Relaxed surfaces of TiZr3As4 (Pm-3m)

Miller indices refer to the conventional cell with roughly a = 5.4 Å. A slab's termination, or an adsorbate's site, needn't be the most stable one. Unless it was free, the lattice is the bulk crystal's, which may come from another functional.

A (100) slab with H added as an adsorbate (16 As, 1 H, 4 Ti and 12 Zr atoms), relaxed in r2SCAN with the first 16 atoms held:
33
Lattice="7.6597 0 0 0 7.6597 0 0 0 23.1243" pbc="T T F"
As 0 0 6.075
As 3.83 0 6.06
As 0 3.83 6.06
As 3.83 3.83 6.075
Zr 1.915 1.915 6.425
Zr 5.745 1.915 6.425
Zr 1.915 5.745 6.425
Zr 5.745 5.745 6.425
Ti 0 0 8.958
Zr 3.83 0 8.958
As 1.915 1.915 8.958
As 5.745 1.915 8.958
Zr 0 3.83 8.958
Ti 3.83 3.83 8.958
As 1.915 5.745 8.958
As 5.745 5.745 8.958
As 0 0.001 11.557
As 3.83 0.002 11.607
As 3.83 3.83 11.557
Zr 1.894 1.937 11.67
Zr 5.765 1.937 11.67
As 0 3.831 11.652
Zr 1.894 5.725 11.67
Zr 5.765 5.725 11.67
Ti 3.83 3.837 14.076
Ti 0 7.656 14.076
Zr 3.83 0.002 14.16
Zr 0 3.835 14.383
As 1.929 1.902 14.483
As 5.73 1.902 14.483
As 1.932 5.763 14.48
As 5.728 5.763 14.48
H 0 3.836 16.251

A (100) slab with H added as an adsorbate (16 As, 1 H, 4 Ti and 12 Zr atoms), relaxed in r2SCAN with the first 16 atoms held:
33
Lattice="7.6597 0 0 0 7.6597 0 0 0 23.1243" pbc="T T F"
As 1.915 1.915 6.1
As 5.745 1.915 6.1
As 1.915 5.745 6.1
As 5.745 5.745 6.1
Zr 3.83 0 6.405
Zr 0 3.83 6.405
Ti 0 0 6.471
Ti 3.83 3.83 6.471
As 0 0 8.958
As 3.83 0 8.958
Zr 1.915 1.915 8.958
Zr 5.745 1.915 8.958
As 0 3.83 8.958
As 3.83 3.83 8.958
Zr 1.915 5.745 8.958
Zr 5.745 5.745 8.958
As 1.916 1.916 11.606
As 5.746 1.916 11.618
Ti 3.87 3.87 11.631
Zr 7.627 3.867 11.636
As 1.916 5.746 11.618
As 5.746 5.746 11.64
Zr 3.867 7.627 11.636
Ti 7.623 7.623 11.63
Zr 1.916 1.916 14.134
Zr 5.746 1.916 14.162
Zr 1.916 5.746 14.162
Zr 5.746 5.746 14.353
As 0.015 0.015 14.457
As 3.817 0.015 14.511
As 0.015 3.817 14.511
As 3.817 3.817 14.456
H 5.743 5.743 16.232

A (100) slab with OH added as an adsorbate (16 As, 1 H, 1 O, 4 Ti and 12 Zr atoms), relaxed in r2SCAN with the first 16 atoms held:
34
Lattice="7.6597 0 0 0 7.6597 0 0 0 23.1243" pbc="T T F"
As 0 0 6.075
As 3.83 0 6.06
As 0 3.83 6.06
As 3.83 3.83 6.075
Zr 1.915 1.915 6.425
Zr 5.745 1.915 6.425
Zr 1.915 5.745 6.425
Zr 5.745 5.745 6.425
Ti 0 0 8.958
Zr 3.83 0 8.958
As 1.915 1.915 8.958
As 5.745 1.915 8.958
Zr 0 3.83 8.958
Ti 3.83 3.83 8.958
As 1.915 5.745 8.958
As 5.745 5.745 8.958
As 0.003 0.002 11.555
Zr 1.933 1.901 11.649
Zr 5.731 1.901 11.648
As 0.004 3.833 11.593
As 3.833 3.832 11.555
Zr 5.732 5.762 11.648
As 3.833 0.002 11.749
Zr 1.934 5.763 11.655
Ti 0.002 0.002 14.064
Zr 0.003 3.83 14.135
Ti 3.836 3.828 14.064
As 1.898 1.941 14.45
As 5.773 1.939 14.454
As 1.897 5.723 14.456
As 5.774 5.725 14.45
Zr 3.839 0.005 14.686
O 3.799 7.626 16.597
H 3.506 7.336 17.458

A (100) slab with OH added as an adsorbate (16 As, 1 H, 1 O, 4 Ti and 12 Zr atoms), relaxed in r2SCAN with the first 16 atoms held:
34
Lattice="7.6597 0 0 0 7.6597 0 0 0 23.1243" pbc="T T F"
As 1.915 1.915 6.1
As 5.745 1.915 6.1
As 1.915 5.745 6.1
As 5.745 5.745 6.1
Zr 3.83 0 6.405
Zr 0 3.83 6.405
Ti 0 0 6.471
Ti 3.83 3.83 6.471
As 0 0 8.958
As 3.83 0 8.958
Zr 1.915 1.915 8.958
Zr 5.745 1.915 8.958
As 0 3.83 8.958
As 3.83 3.83 8.958
Zr 1.915 5.745 8.958
Zr 5.745 5.745 8.958
As 1.915 1.91 11.609
As 5.75 1.913 11.589
Zr 0.034 3.86 11.629
Ti 3.8 3.852 11.605
As 5.745 5.74 11.609
Ti 0.031 7.621 11.604
Zr 3.804 7.629 11.623
As 1.921 5.743 11.736
Zr 1.917 1.908 14.144
Zr 5.746 1.909 14.102
Zr 5.744 5.739 14.144
As 7.643 0.013 14.416
As 3.851 3.805 14.415
As 3.856 0.019 14.495
As 7.638 3.801 14.494
Zr 1.92 5.741 14.64
O 1.886 5.703 16.564
H 1.548 5.338 17.379

A (100) slab (16 As, 4 Ti and 12 Zr atoms), relaxed in r2SCAN with the first 16 atoms held:
32
Lattice="7.6597 0 0 0 7.6597 0 0 0 23.1243" pbc="T T F"
As 1.915 1.915 6.1
As 5.745 1.915 6.1
As 1.915 5.745 6.1
As 5.745 5.745 6.1
Zr 3.83 0 6.405
Zr 0 3.83 6.405
Ti 0 0 6.471
Ti 3.83 3.83 6.471
As 0 0 8.958
As 3.83 0 8.958
Zr 1.915 1.915 8.958
Zr 5.745 1.915 8.958
As 0 3.83 8.958
As 3.83 3.83 8.958
Zr 1.915 5.745 8.958
Zr 5.745 5.745 8.958
Zr 3.831 0.001 11.648
As 1.911 1.91 11.62
As 5.748 1.912 11.62
Zr 0.001 3.829 11.648
As 1.918 5.742 11.623
As 5.741 5.74 11.621
Ti 3.828 3.82 11.752
Ti 7.658 7.654 11.754
Zr 1.916 1.911 14.167
Zr 5.745 1.911 14.168
Zr 1.915 5.741 14.169
Zr 5.745 5.741 14.167
As 0 3.826 14.532
As 3.83 7.656 14.532
As 3.831 3.826 14.565
As 0 7.657 14.566

A (100) slab (16 As, 4 Ti and 12 Zr atoms), relaxed in r2SCAN with the first 16 atoms held:
32
Lattice="7.6597 0 0 0 7.6597 0 0 0 23.1243" pbc="T T F"
As 0 0 6.075
As 3.83 0 6.06
As 0 3.83 6.06
As 3.83 3.83 6.075
Zr 1.915 1.915 6.425
Zr 5.745 1.915 6.425
Zr 1.915 5.745 6.425
Zr 5.745 5.745 6.425
Ti 0 0 8.958
Zr 3.83 0 8.958
As 1.915 1.915 8.958
As 5.745 1.915 8.958
Zr 0 3.83 8.958
Ti 3.83 3.83 8.958
As 1.915 5.745 8.958
As 5.745 5.745 8.958
As 0 0.001 11.545
As 3.83 3.83 11.544
As 3.831 0.001 11.618
As 0.001 3.831 11.617
Zr 1.915 1.916 11.686
Zr 5.746 1.916 11.685
Zr 1.915 5.745 11.686
Zr 5.746 5.745 11.686
Ti 0.002 0.001 14.062
Ti 3.831 3.831 14.062
Zr 3.831 0.001 14.179
Zr 0 3.831 14.178
As 1.917 1.917 14.502
As 5.746 1.916 14.501
As 1.916 5.746 14.502
As 5.746 5.747 14.502
